Relaxed structures from a DFT study of Zn on Ga's site in free-standing monolayer GaSe

They can include metastable forms and reference structures, such as a clean host or a free molecule. Learned potentials proposed many of the starting structures, and made any amorphous part.

A slab (Ga71Se72Zn, net moment 1 μB), relaxed in HSE06:
144
Lattice="22.6561 0 0 -11.328 19.6207 0 0 0 21" pbc="T T F"
Se 3.779 2.182 8.12
Se 7.553 2.18 8.112
Se 11.328 2.181 8.106
Se 15.104 2.18 8.112
Se 18.878 2.182 8.12
Se -1.889 5.455 8.111
Se 1.889 5.455 8.111
Se 5.665 5.45 8.112
Se 9.441 5.45 8.107
Se 13.216 5.45 8.107
Se 16.992 5.45 8.112
Se -3.776 8.722 8.106
Se 0 8.718 8.113
Se 3.777 8.722 8.106
Se 7.553 8.72 8.106
Se 11.328 8.72 8.107
Se 15.104 8.72 8.106
Se -5.663 11.989 8.105
Se -1.887 11.99 8.106
Se 1.888 11.99 8.106
Se 5.663 11.989 8.105
Se 9.441 11.99 8.112
Se 13.216 11.99 8.112
Se -7.548 15.257 8.111
Se -3.778 15.262 8.113
Se 0 15.26 8.106
Se 3.778 15.262 8.113
Se 7.549 15.257 8.111
Se 11.328 15.257 8.12
Se -5.659 18.529 8.111
Se -1.886 18.53 8.106
Se 1.887 18.53 8.106
Se 5.66 18.529 8.111
Se 0 2.198 8.202
Se -9.424 18.522 8.202
Se 9.425 18.522 8.202
Ga 0 0 9.27
Ga 3.821 0.018 9.301
Ga 7.559 0 9.265
Ga 11.328 0.001 9.259
Ga 15.097 0 9.265
Ga 18.836 0.018 9.301
Ga 1.926 3.3 9.301
Ga 5.67 3.273 9.271
Ga 9.443 3.271 9.262
Ga 13.214 3.271 9.262
Ga 16.987 3.273 9.271
Ga 20.731 3.3 9.301
Ga -3.779 6.546 9.265
Ga 0 6.541 9.273
Ga 3.78 6.546 9.265
Ga 7.555 6.541 9.262
Ga 11.328 6.54 9.26
Ga 15.102 6.541 9.262
Ga -5.665 9.81 9.259
Ga -1.889 9.811 9.261
Ga 1.89 9.811 9.261
Ga 5.665 9.81 9.259
Ga 9.441 9.808 9.262
Ga 13.216 9.808 9.261
Ga -7.548 13.074 9.264
Ga -3.775 13.079 9.261
Ga 0 13.08 9.259
Ga 3.776 13.079 9.261
Ga 7.549 13.074 9.264
Ga 11.328 13.073 9.271
Ga 9.434 16.303 9.301
Ga 13.223 16.303 9.301
Ga -5.663 16.35 9.272
Ga -1.886 16.351 9.261
Ga 1.887 16.351 9.261
Ga 5.664 16.35 9.272
Ga 11.328 0.001 11.715
Ga 5.665 3.27 11.728
Ga 9.442 3.271 11.718
Ga 13.215 3.272 11.718
Ga 16.992 3.27 11.728
Ga 0 6.544 11.731
Ga 7.555 6.541 11.718
Ga 11.328 6.54 11.717
Ga 15.102 6.541 11.718
Ga -3.779 6.551 11.721
Ga 3.78 6.551 11.721
Ga -5.664 9.81 11.715
Ga -1.889 9.813 11.717
Ga 1.89 9.813 11.717
Ga 5.665 9.81 11.715
Ga 9.441 9.808 11.717
Ga 13.216 9.808 11.717
Ga -7.544 13.072 11.721
Ga -3.774 13.077 11.717
Ga 0 13.08 11.716
Ga 3.775 13.077 11.717
Ga 7.545 13.072 11.721
Ga 11.328 13.079 11.728
Ga -5.66 16.348 11.731
Ga 5.661 16.348 11.731
Ga -1.884 16.35 11.717
Ga 1.885 16.35 11.717
Ga -3.765 19.618 11.721
Ga 3.766 19.618 11.721
Ga 3.806 -0.001 11.752
Ga 18.851 -0.001 11.752
Ga -1.901 3.296 11.752
Ga 1.902 3.296 11.752
Ga -9.424 16.326 11.751
Ga 9.425 16.326 11.751
Zn 0 0 11.948
Se 3.786 2.186 12.895
Se 7.559 2.18 12.872
Se 11.328 2.18 12.87
Se 15.098 2.18 12.872
Se 18.871 2.186 12.895
Se 0 2.253 12.859
Se -1.899 5.481 12.89
Se 1.9 5.481 12.89
Se 5.667 5.455 12.872
Se 9.442 5.451 12.871
Se 13.215 5.451 12.871
Se 16.989 5.455 12.872
Se -3.779 8.729 12.872
Se 0 8.729 12.871
Se 3.78 8.729 12.872
Se 7.552 8.72 12.869
Se 11.328 8.719 12.871
Se 15.105 8.72 12.869
Se -5.658 11.983 12.871
Se -1.886 11.991 12.87
Se 1.887 11.991 12.87
Se 5.659 11.983 12.872
Se 9.437 11.985 12.872
Se 13.22 11.985 12.872
Se -7.531 15.235 12.89
Se 7.532 15.235 12.89
Se 11.328 15.249 12.894
Se -3.768 15.256 12.871
Se 0 15.258 12.87
Se 3.768 15.256 12.871
Se -9.376 18.494 12.859
Se -5.632 18.525 12.89
Se -1.879 18.529 12.872
Se 1.88 18.529 12.872
Se 5.632 18.525 12.89
Se 9.377 18.494 12.859

A slab (Ga71Se72Zn, charge -1), relaxed in HSE06:
144
Lattice="22.6561 0 0 -11.328 19.6207 0 0 0 21" pbc="T T F"
Se 0 2.172 8.062
Se 3.761 2.172 8.112
Se 7.546 2.18 8.082
Se 11.329 2.18 8.079
Se 15.111 2.179 8.083
Se 18.896 2.172 8.113
Se -1.886 5.443 8.097
Se 1.887 5.443 8.097
Se 5.66 5.446 8.084
Se 9.439 5.45 8.08
Se 13.218 5.45 8.08
Se 16.997 5.445 8.084
Se -3.774 8.719 8.079
Se 0.001 8.718 8.084
Se 3.776 8.719 8.08
Se 7.552 8.721 8.082
Se 11.328 8.722 8.081
Se 15.105 8.72 8.081
Se -5.664 11.991 8.077
Se -1.887 11.99 8.079
Se 1.889 11.99 8.08
Se 5.665 11.991 8.08
Se 9.443 11.996 8.084
Se 13.214 11.996 8.083
Se -7.558 15.265 8.093
Se -3.777 15.261 8.079
Se 0.001 15.26 8.078
Se 3.779 15.261 8.082
Se 7.558 15.265 8.096
Se 11.328 15.278 8.112
Se -9.448 18.535 8.062
Se -5.671 18.533 8.093
Se -1.889 18.531 8.076
Se 1.89 18.53 8.077
Se 5.672 18.533 8.095
Se 9.448 18.535 8.062
Ga 5.649 3.261 9.241
Ga 9.434 3.266 9.23
Ga 13.223 3.266 9.23
Ga 17.008 3.261 9.242
Ga -3.769 6.535 9.237
Ga 0.001 6.534 9.244
Ga 3.77 6.536 9.237
Ga 7.546 6.537 9.232
Ga 11.328 6.54 9.23
Ga 15.111 6.537 9.231
Ga -5.66 9.812 9.229
Ga -1.887 9.808 9.232
Ga 1.888 9.808 9.233
Ga 5.661 9.812 9.231
Ga 9.44 9.818 9.232
Ga 13.217 9.818 9.231
Ga -7.552 13.088 9.234
Ga -3.777 13.082 9.229
Ga 0.001 13.08 9.229
Ga 3.778 13.082 9.232
Ga 7.553 13.088 9.237
Ga 11.328 13.099 9.242
Ga -5.669 16.354 9.239
Ga -1.89 16.351 9.228
Ga 1.891 16.351 9.23
Ga 5.67 16.354 9.242
Ga -3.783 19.617 9.233
Ga 0.001 19.617 9.227
Ga 3.784 19.617 9.235
Ga -1.848 3.248 9.26
Ga 1.849 3.248 9.259
Ga -9.439 16.396 9.257
Ga 9.44 16.396 9.258
Ga -7.591 19.597 9.257
Ga 7.592 19.597 9.258
Ga 0 0.001 9.371
Ga -1.835 3.248 11.723
Ga 1.836 3.248 11.722
Ga 5.646 3.259 11.695
Ga 9.434 3.266 11.686
Ga 13.223 3.266 11.686
Ga 17.011 3.259 11.696
Ga -3.77 6.54 11.691
Ga 0 6.536 11.7
Ga 3.771 6.54 11.691
Ga 7.546 6.537 11.688
Ga 11.329 6.54 11.686
Ga 15.111 6.537 11.687
Ga -5.66 9.812 11.685
Ga -1.887 9.809 11.688
Ga 1.888 9.809 11.689
Ga 5.661 9.812 11.687
Ga 9.44 9.818 11.688
Ga 13.217 9.818 11.687
Ga -7.549 13.086 11.688
Ga -3.776 13.082 11.686
Ga 0 13.081 11.685
Ga 3.777 13.082 11.688
Ga 7.55 13.086 11.691
Ga 11.329 13.101 11.695
Ga -9.433 16.406 11.72
Ga -5.667 16.352 11.696
Ga -1.889 16.35 11.685
Ga 1.89 16.351 11.686
Ga 5.668 16.353 11.699
Ga 9.434 16.407 11.721
Ga -7.596 19.587 11.72
Ga -3.778 19.616 11.687
Ga 0 19.617 11.683
Ga 3.779 19.616 11.689
Ga 7.598 19.586 11.721
Zn 0.001 0 11.805
Se 3.769 2.175 12.841
Se 7.552 2.178 12.839
Se 11.328 2.179 12.833
Se 15.105 2.179 12.841
Se 18.888 2.175 12.842
Se 5.664 5.45 12.842
Se 9.441 5.449 12.836
Se 13.217 5.45 12.836
Se -1.895 5.464 12.846
Se 1.896 5.464 12.846
Se 16.993 5.45 12.842
Se -3.777 8.726 12.84
Se 0 8.728 12.843
Se 3.778 8.725 12.842
Se 7.552 8.72 12.836
Se 11.329 8.72 12.836
Se 15.105 8.721 12.835
Se -5.66 11.987 12.838
Se -1.887 11.992 12.837
Se 1.887 11.992 12.838
Se 5.661 11.987 12.841
Se 9.44 11.991 12.842
Se 13.218 11.992 12.84
Se -7.542 15.247 12.842
Se 7.544 15.247 12.844
Se -3.769 15.257 12.839
Se 0 15.26 12.836
Se 3.769 15.257 12.841
Se 11.329 15.269 12.841
Se -5.647 18.53 12.842
Se -1.882 18.529 12.837
Se 1.883 18.529 12.838
Se 5.648 18.53 12.844
Se 0.001 2.232 12.938
Se -9.394 18.505 12.936
Se 9.396 18.505 12.937

A slab (Ga71Se72Zn, charge +1), relaxed in r2SCAN+rVV10:
144
Lattice="22.5035 0 0 -11.2517 19.4886 0 0 0 21" pbc="T T F"
Se 3.773 2.178 8.099
Se 7.51 2.169 8.106
Se 11.252 2.167 8.101
Se 14.994 2.169 8.107
Se 18.731 2.178 8.098
Se -1.882 5.421 8.116
Se 1.883 5.421 8.117
Se 5.634 5.419 8.107
Se 9.38 5.415 8.101
Se 13.125 5.415 8.102
Se 16.871 5.419 8.107
Se -3.752 8.666 8.098
Se 0 8.658 8.108
Se 3.752 8.666 8.099
Se 7.503 8.661 8.102
Se 11.252 8.658 8.102
Se 15.002 8.661 8.102
Se -5.622 11.906 8.099
Se -1.875 11.91 8.103
Se 1.875 11.91 8.103
Se 5.623 11.906 8.099
Se 9.376 11.9 8.108
Se 13.129 11.9 8.108
Se -7.498 15.148 8.116
Se 7.498 15.147 8.116
Se 11.252 15.132 8.1
Se -3.753 15.159 8.109
Se 0 15.157 8.103
Se 3.754 15.159 8.108
Se -5.615 18.408 8.116
Se -1.87 18.404 8.098
Se 1.871 18.404 8.098
Se 5.616 18.408 8.116
Se 0.001 2.294 8.152
Se -9.266 18.342 8.154
Se 9.266 18.341 8.153
Ga 0 0 8.531
Ga 7.529 0.006 9.27
Ga 11.252 0.003 9.264
Ga 14.975 0.006 9.271
Ga 3.849 0.066 9.32
Ga 18.655 0.066 9.32
Ga 1.982 3.3 9.32
Ga 5.661 3.268 9.277
Ga 9.388 3.256 9.267
Ga 13.116 3.256 9.268
Ga 16.844 3.268 9.277
Ga 20.522 3.3 9.319
Ga 0 6.507 9.282
Ga 3.77 6.517 9.271
Ga 7.514 6.502 9.268
Ga 11.252 6.496 9.267
Ga 14.991 6.501 9.268
Ga 18.734 6.517 9.27
Ga -1.877 9.747 9.267
Ga 1.878 9.747 9.267
Ga 5.629 9.743 9.265
Ga 9.378 9.731 9.269
Ga 13.126 9.731 9.269
Ga 16.875 9.742 9.265
Ga -3.749 12.989 9.267
Ga 0 12.992 9.266
Ga 3.75 12.989 9.267
Ga 7.493 12.965 9.271
Ga 11.252 12.953 9.278
Ga 15.011 12.965 9.271
Ga 9.385 16.122 9.321
Ga 13.119 16.122 9.321
Ga -5.617 16.235 9.282
Ga -1.871 16.241 9.266
Ga 1.872 16.241 9.266
Ga 5.617 16.235 9.282
Ga 3.804 0.024 11.745
Ga 7.529 0.002 11.702
Ga 11.252 0.002 11.696
Ga 14.975 0.002 11.702
Ga 18.701 0.023 11.744
Ga 1.922 3.282 11.745
Ga 5.646 3.259 11.713
Ga 9.386 3.255 11.699
Ga 13.119 3.255 11.7
Ga 16.858 3.259 11.713
Ga 20.582 3.281 11.744
Ga 0.001 6.509 11.712
Ga 3.767 6.519 11.703
Ga 7.512 6.5 11.7
Ga 11.252 6.496 11.7
Ga 14.992 6.5 11.7
Ga 18.737 6.518 11.702
Ga -1.877 9.749 11.699
Ga 1.878 9.748 11.699
Ga 5.628 9.743 11.697
Ga 9.379 9.733 11.701
Ga 13.126 9.733 11.701
Ga 16.876 9.743 11.697
Ga -3.748 12.988 11.699
Ga 0 12.992 11.697
Ga 3.748 12.987 11.699
Ga 7.49 12.967 11.703
Ga 11.252 12.97 11.715
Ga 15.014 12.967 11.703
Ga -5.615 16.234 11.712
Ga -1.87 16.24 11.699
Ga 1.87 16.24 11.698
Ga 5.615 16.234 11.712
Ga 9.371 16.184 11.746
Ga 13.133 16.183 11.746
Zn 0.001 -0.001 12.493
Se 3.773 2.178 12.901
Se 7.513 2.167 12.862
Se 11.252 2.165 12.861
Se 14.991 2.167 12.863
Se 18.731 2.178 12.901
Se 0 2.311 12.886
Se -1.892 5.448 12.871
Se 1.893 5.448 12.872
Se 5.634 5.422 12.863
Se 9.38 5.415 12.864
Se 13.124 5.415 12.864
Se 16.871 5.422 12.863
Se -3.754 8.672 12.864
Se 0 8.671 12.862
Se 3.755 8.673 12.865
Se 7.501 8.661 12.862
Se 11.252 8.658 12.865
Se 15.003 8.661 12.862
Se -5.618 11.9 12.865
Se -1.873 11.91 12.86
Se 1.874 11.91 12.86
Se 5.619 11.9 12.865
Se 9.372 11.898 12.864
Se 13.132 11.899 12.864
Se -7.479 15.125 12.872
Se 7.48 15.125 12.872
Se 11.252 15.133 12.902
Se -3.742 15.153 12.862
Se 0 15.156 12.859
Se 3.743 15.153 12.862
Se -9.249 18.332 12.887
Se 9.25 18.334 12.886
Se -5.586 18.404 12.872
Se -1.863 18.404 12.864
Se 1.864 18.404 12.864
Se 5.587 18.403 12.871

A slab (Ga71Se72Zn, charge +1), relaxed in rev-vdW-DF2:
144
Lattice="22.7553 0 0 -11.3777 19.7067 0 0 0 21" pbc="T T F"
Se 3.816 2.203 8.069
Se 7.594 2.193 8.071
Se 11.378 2.191 8.064
Se 15.162 2.193 8.073
Se 18.94 2.202 8.074
Se -0.001 2.323 8.113
Se -1.903 5.479 8.086
Se 1.902 5.48 8.086
Se 5.696 5.48 8.071
Se 9.484 5.476 8.064
Se 13.271 5.476 8.064
Se 17.059 5.479 8.073
Se -3.794 8.762 8.063
Se 0 8.754 8.073
Se 3.793 8.763 8.062
Se 7.586 8.758 8.065
Se 11.377 8.756 8.065
Se 15.169 8.758 8.065
Se -5.686 12.04 8.063
Se -1.896 12.043 8.066
Se 1.896 12.044 8.067
Se 5.686 12.04 8.063
Se 9.48 12.035 8.073
Se 13.274 12.034 8.073
Se -7.583 15.319 8.086
Se -3.797 15.33 8.073
Se 0 15.328 8.067
Se 3.797 15.33 8.074
Se 7.583 15.32 8.089
Se 11.377 15.302 8.073
Se -9.365 18.545 8.117
Se 9.364 18.545 8.12
Se -5.681 18.614 8.086
Se -1.892 18.611 8.063
Se 1.892 18.611 8.064
Se 5.681 18.615 8.089
Ga -0.001 -0.001 8.519
Ga 11.377 0.004 9.247
Ga 7.598 6.575 9.25
Ga 11.378 6.569 9.248
Ga -1.899 9.856 9.25
Ga 1.898 9.856 9.249
Ga 5.691 9.852 9.247
Ga 17.063 9.851 9.247
Ga -3.791 13.134 9.25
Ga -0.001 13.138 9.248
Ga -1.893 16.423 9.25
Ga 7.612 0.007 9.256
Ga 15.142 0.007 9.257
Ga 3.891 0.067 9.312
Ga 18.864 0.066 9.316
Ga 2.001 3.335 9.311
Ga 5.725 3.306 9.262
Ga 9.493 3.293 9.25
Ga 13.262 3.293 9.251
Ga 17.03 3.306 9.264
Ga 20.754 3.335 9.313
Ga -0.001 6.58 9.269
Ga 3.812 6.59 9.255
Ga 15.157 6.575 9.251
Ga 18.943 6.589 9.256
Ga 9.483 9.84 9.251
Ga 13.272 9.84 9.251
Ga 3.791 13.135 9.25
Ga 7.577 13.11 9.258
Ga 11.377 13.096 9.265
Ga 15.178 13.111 9.256
Ga 9.489 16.305 9.316
Ga 13.266 16.305 9.313
Ga -5.68 16.417 9.269
Ga 1.893 16.423 9.25
Ga 5.679 16.417 9.272
Ga 7.612 0.003 11.714
Ga 11.378 0.003 11.706
Ga 15.143 0.004 11.715
Ga 5.711 3.298 11.724
Ga 9.491 3.292 11.709
Ga 13.264 3.293 11.709
Ga 17.044 3.298 11.726
Ga -0.001 6.583 11.726
Ga 3.808 6.591 11.714
Ga 7.596 6.573 11.708
Ga 11.377 6.569 11.707
Ga 15.159 6.574 11.709
Ga 18.946 6.591 11.714
Ga 9.483 9.841 11.709
Ga 13.272 9.841 11.709
Ga -1.899 9.858 11.708
Ga 1.898 9.858 11.708
Ga 5.691 9.852 11.706
Ga 17.064 9.852 11.706
Ga -3.79 13.133 11.708
Ga -0.001 13.138 11.706
Ga 3.789 13.133 11.709
Ga 7.574 13.112 11.716
Ga 11.377 13.112 11.727
Ga 15.181 13.112 11.714
Ga -5.677 16.415 11.726
Ga -1.891 16.423 11.708
Ga 1.891 16.422 11.709
Ga 5.676 16.416 11.728
Ga 3.844 0.024 11.764
Ga 18.912 0.022 11.768
Ga 1.941 3.317 11.763
Ga 20.814 3.317 11.766
Ga 9.475 16.368 11.768
Ga 13.279 16.366 11.765
Zn -0.002 0.001 12.518
Se 3.818 2.205 12.935
Se 7.598 2.192 12.893
Se 11.377 2.19 12.89
Se 15.156 2.193 12.895
Se 18.938 2.205 12.937
Se 0 2.341 12.935
Se -1.915 5.51 12.905
Se 1.914 5.51 12.904
Se 5.697 5.485 12.893
Se 9.485 5.476 12.892
Se 13.27 5.477 12.892
Se 17.057 5.485 12.894
Se -3.797 8.77 12.893
Se 0 8.769 12.893
Se 3.797 8.77 12.893
Se 7.585 8.758 12.89
Se 11.377 8.754 12.892
Se 15.17 8.759 12.891
Se -5.681 12.033 12.894
Se -1.895 12.044 12.888
Se 1.894 12.044 12.888
Se 5.68 12.033 12.894
Se 9.477 12.029 12.895
Se 13.279 12.03 12.895
Se -7.563 15.294 12.905
Se -3.784 15.322 12.892
Se -0.001 15.325 12.889
Se 3.782 15.322 12.894
Se 7.562 15.294 12.907
Se 11.378 15.298 12.937
Se -9.352 18.538 12.932
Se 9.351 18.537 12.938
Se -5.649 18.61 12.904
Se -1.884 18.61 12.893
Se 1.884 18.61 12.894
Se 5.648 18.61 12.907

A slab (Ga71Se72Zn, net moment 1 μB), relaxed in rev-vdW-DF2:
144
Lattice="22.7553 0 0 -11.3777 19.7067 0 0 0 21" pbc="T T F"
Se 3.798 2.191 8.094
Se 7.587 2.189 8.09
Se 11.377 2.19 8.086
Se 15.168 2.19 8.087
Se 18.959 2.192 8.091
Se -1.897 5.483 8.08
Se 1.898 5.482 8.08
Se 5.69 5.475 8.088
Se 9.482 5.474 8.086
Se 13.273 5.474 8.086
Se 17.065 5.476 8.086
Se -3.793 8.762 8.084
Se 0 8.759 8.09
Se 3.793 8.761 8.083
Se 7.586 8.758 8.085
Se 11.378 8.758 8.086
Se 15.169 8.758 8.085
Se -5.687 12.042 8.086
Se -1.896 12.044 8.086
Se 1.895 12.044 8.085
Se 5.687 12.041 8.083
Se 9.481 12.042 8.087
Se 13.275 12.042 8.089
Se -7.578 15.323 8.084
Se -3.793 15.328 8.093
Se 0 15.327 8.087
Se 3.792 15.327 8.09
Se 7.579 15.322 8.081
Se 11.379 15.323 8.094
Se -5.681 18.608 8.085
Se -1.894 18.611 8.086
Se 1.893 18.611 8.085
Se 5.68 18.609 8.08
Se 0 2.197 8.176
Se -9.475 18.608 8.18
Se 9.476 18.608 8.176
Ga -0.001 0.001 9.347
Ga 3.832 0.011 9.292
Ga 7.591 -0.001 9.268
Ga 11.378 0.001 9.265
Ga 15.165 -0.001 9.265
Ga 18.924 0.012 9.286
Ga 1.926 3.312 9.288
Ga 5.694 3.287 9.271
Ga 9.483 3.285 9.267
Ga 13.272 3.285 9.266
Ga 17.061 3.288 9.268
Ga 20.83 3.313 9.287
Ga -3.794 6.574 9.264
Ga 0 6.569 9.269
Ga 3.795 6.574 9.265
Ga 7.587 6.569 9.266
Ga 11.378 6.569 9.266
Ga 15.168 6.57 9.265
Ga -5.69 9.853 9.264
Ga -1.898 9.855 9.266
Ga 1.898 9.855 9.265
Ga 5.69 9.853 9.263
Ga 9.482 9.852 9.265
Ga 13.274 9.852 9.266
Ga -7.582 13.134 9.268
Ga -3.792 13.136 9.268
Ga 0 13.138 9.267
Ga 3.792 13.136 9.265
Ga 7.582 13.133 9.265
Ga 11.378 13.131 9.271
Ga -5.689 16.422 9.274
Ga -1.894 16.423 9.268
Ga 1.894 16.423 9.266
Ga 5.689 16.422 9.27
Ga 9.472 16.383 9.288
Ga 13.284 16.383 9.292
Ga 11.378 0.001 11.723
Ga -1.907 3.31 11.745
Ga 1.909 3.31 11.745
Ga 5.691 3.285 11.729
Ga 9.483 3.286 11.725
Ga 13.273 3.286 11.724
Ga 17.065 3.285 11.726
Ga -3.795 6.578 11.722
Ga 0 6.572 11.729
Ga 3.796 6.578 11.723
Ga 7.587 6.569 11.724
Ga 11.378 6.569 11.724
Ga 15.168 6.57 11.723
Ga -5.69 9.852 11.722
Ga -1.898 9.856 11.724
Ga 1.898 9.856 11.723
Ga 5.69 9.853 11.72
Ga 9.482 9.851 11.724
Ga 13.274 9.851 11.724
Ga -7.578 13.131 11.726
Ga -3.79 13.135 11.725
Ga 0 13.138 11.725
Ga 3.791 13.135 11.723
Ga 7.579 13.131 11.723
Ga 11.378 13.135 11.728
Ga -9.464 16.398 11.75
Ga -5.686 16.42 11.734
Ga -1.893 16.422 11.726
Ga 1.893 16.422 11.724
Ga 5.687 16.421 11.73
Ga 9.465 16.398 11.746
Ga -3.783 19.704 11.727
Ga 3.784 19.704 11.723
Ga 7.557 19.704 11.744
Ga -7.555 19.704 11.75
Zn 0.003 -0.001 11.885
Se 0.001 2.245 12.865
Se 3.8 2.195 12.915
Se 7.589 2.189 12.903
Se 11.378 2.19 12.903
Se 15.167 2.189 12.901
Se 18.955 2.193 12.911
Se -1.906 5.501 12.915
Se 1.906 5.501 12.915
Se 5.69 5.478 12.902
Se 9.482 5.475 12.904
Se 13.274 5.474 12.903
Se 17.065 5.477 12.9
Se -3.795 8.764 12.902
Se 0 8.764 12.9
Se 3.796 8.764 12.902
Se 7.585 8.759 12.901
Se 11.378 8.758 12.903
Se 15.17 8.758 12.902
Se -5.685 12.036 12.904
Se -1.895 12.043 12.905
Se 1.896 12.043 12.904
Se 5.685 12.037 12.902
Se 9.479 12.04 12.901
Se 13.276 12.039 12.902
Se -7.566 15.304 12.92
Se -3.786 15.324 12.904
Se 0.001 15.326 12.905
Se 3.788 15.324 12.901
Se 7.567 15.305 12.915
Se 11.377 15.318 12.914
Se -9.431 18.583 12.87
Se -5.659 18.606 12.92
Se -1.888 18.612 12.905
Se 1.89 18.612 12.903
Se 5.661 18.607 12.915
Se 9.433 18.584 12.863

A slab (Ga71Se72Zn, charge -1), relaxed in rev-vdW-DF2:
144
Lattice="22.7553 0 0 -11.3777 19.7067 0 0 0 21" pbc="T T F"
Se 0 2.175 8.043
Se -9.494 18.619 8.041
Se 9.494 18.619 8.044
Se 3.778 2.181 8.088
Se 7.579 2.189 8.061
Se 11.378 2.189 8.061
Se 15.176 2.188 8.062
Se 18.977 2.181 8.089
Se -1.895 5.466 8.072
Se 1.895 5.467 8.073
Se 5.685 5.469 8.061
Se 9.48 5.473 8.061
Se 13.275 5.473 8.06
Se 17.071 5.469 8.062
Se -3.792 8.757 8.058
Se 0 8.757 8.061
Se 3.791 8.758 8.058
Se 7.585 8.759 8.061
Se 11.377 8.76 8.06
Se 15.171 8.759 8.06
Se -5.689 12.044 8.058
Se -1.896 12.043 8.059
Se 1.897 12.043 8.06
Se 5.689 12.045 8.058
Se 9.483 12.049 8.062
Se 13.272 12.049 8.062
Se -7.591 15.332 8.072
Se -3.794 15.328 8.06
Se 0 15.328 8.059
Se 3.794 15.328 8.062
Se 7.591 15.333 8.074
Se 11.377 15.345 8.088
Se -5.696 18.614 8.073
Se -1.897 18.611 8.057
Se 1.898 18.612 8.059
Se 5.696 18.614 8.073
Ga 5.673 3.275 9.245
Ga 9.475 3.28 9.237
Ga 13.28 3.28 9.237
Ga 17.083 3.275 9.246
Ga -3.785 6.563 9.24
Ga -0.001 6.562 9.245
Ga 3.786 6.564 9.24
Ga 7.578 6.565 9.237
Ga 11.378 6.569 9.236
Ga 15.177 6.566 9.237
Ga -5.686 9.855 9.235
Ga -1.895 9.851 9.237
Ga 1.895 9.851 9.237
Ga 5.685 9.856 9.235
Ga 9.481 9.862 9.237
Ga 13.275 9.861 9.237
Ga -7.586 13.147 9.24
Ga -3.794 13.14 9.236
Ga 0 13.138 9.236
Ga 3.794 13.14 9.237
Ga 7.586 13.146 9.241
Ga 11.377 13.157 9.245
Ga -5.695 16.425 9.244
Ga -1.899 16.423 9.236
Ga 1.899 16.423 9.237
Ga 5.695 16.426 9.246
Ga -3.8 19.703 9.24
Ga 0 19.703 9.235
Ga 3.801 19.703 9.241
Ga -1.856 3.262 9.26
Ga 1.855 3.261 9.259
Ga -9.481 16.47 9.258
Ga 9.481 16.469 9.26
Ga -7.626 19.682 9.258
Ga 7.625 19.683 9.26
Ga 0 -0.001 9.395
Ga -1.845 3.26 11.724
Ga 1.845 3.26 11.723
Ga 5.671 3.274 11.701
Ga 9.475 3.28 11.694
Ga 13.28 3.28 11.695
Ga 17.085 3.274 11.701
Ga -3.786 6.567 11.696
Ga -0.001 6.564 11.704
Ga 3.786 6.568 11.696
Ga 7.578 6.565 11.695
Ga 11.378 6.569 11.693
Ga 15.177 6.566 11.695
Ga -5.685 9.855 11.693
Ga -1.895 9.852 11.695
Ga 1.895 9.852 11.695
Ga 5.685 9.856 11.693
Ga 9.481 9.861 11.695
Ga 13.275 9.861 11.695
Ga -7.583 13.144 11.696
Ga -3.793 13.139 11.695
Ga 0 13.138 11.694
Ga 3.793 13.139 11.695
Ga 7.583 13.144 11.697
Ga 11.377 13.159 11.701
Ga -5.693 16.424 11.703
Ga -1.898 16.422 11.695
Ga 1.898 16.422 11.695
Ga 5.693 16.425 11.705
Ga -9.477 16.479 11.723
Ga 9.477 16.48 11.724
Ga -7.631 19.675 11.722
Ga -3.796 19.702 11.696
Ga 0 19.703 11.693
Ga 3.797 19.702 11.697
Ga 7.632 19.674 11.725
Zn 0.002 0 11.815
Se 3.784 2.184 12.871
Se 7.584 2.188 12.874
Se 11.377 2.189 12.868
Se 15.171 2.188 12.874
Se 18.971 2.185 12.873
Se -1.903 5.485 12.876
Se 1.903 5.485 12.874
Se 5.687 5.473 12.874
Se 9.481 5.474 12.87
Se 13.274 5.474 12.87
Se 17.068 5.474 12.874
Se -3.794 8.762 12.872
Se 0 8.764 12.875
Se 3.794 8.763 12.873
Se 7.584 8.759 12.868
Se 11.378 8.759 12.87
Se 15.171 8.759 12.869
Se -5.686 12.04 12.872
Se -1.896 12.043 12.871
Se 1.895 12.043 12.871
Se 5.686 12.04 12.874
Se 9.481 12.045 12.875
Se 13.274 12.045 12.874
Se -7.579 15.317 12.874
Se -3.788 15.325 12.874
Se 0 15.326 12.871
Se 3.787 15.324 12.875
Se 7.579 15.317 12.875
Se 11.378 15.337 12.873
Se -5.676 18.612 12.873
Se -1.892 18.611 12.873
Se 1.892 18.611 12.873
Se 5.676 18.612 12.877
Se 0 2.229 12.958
Se -9.446 18.592 12.959
Se 9.448 18.593 12.959
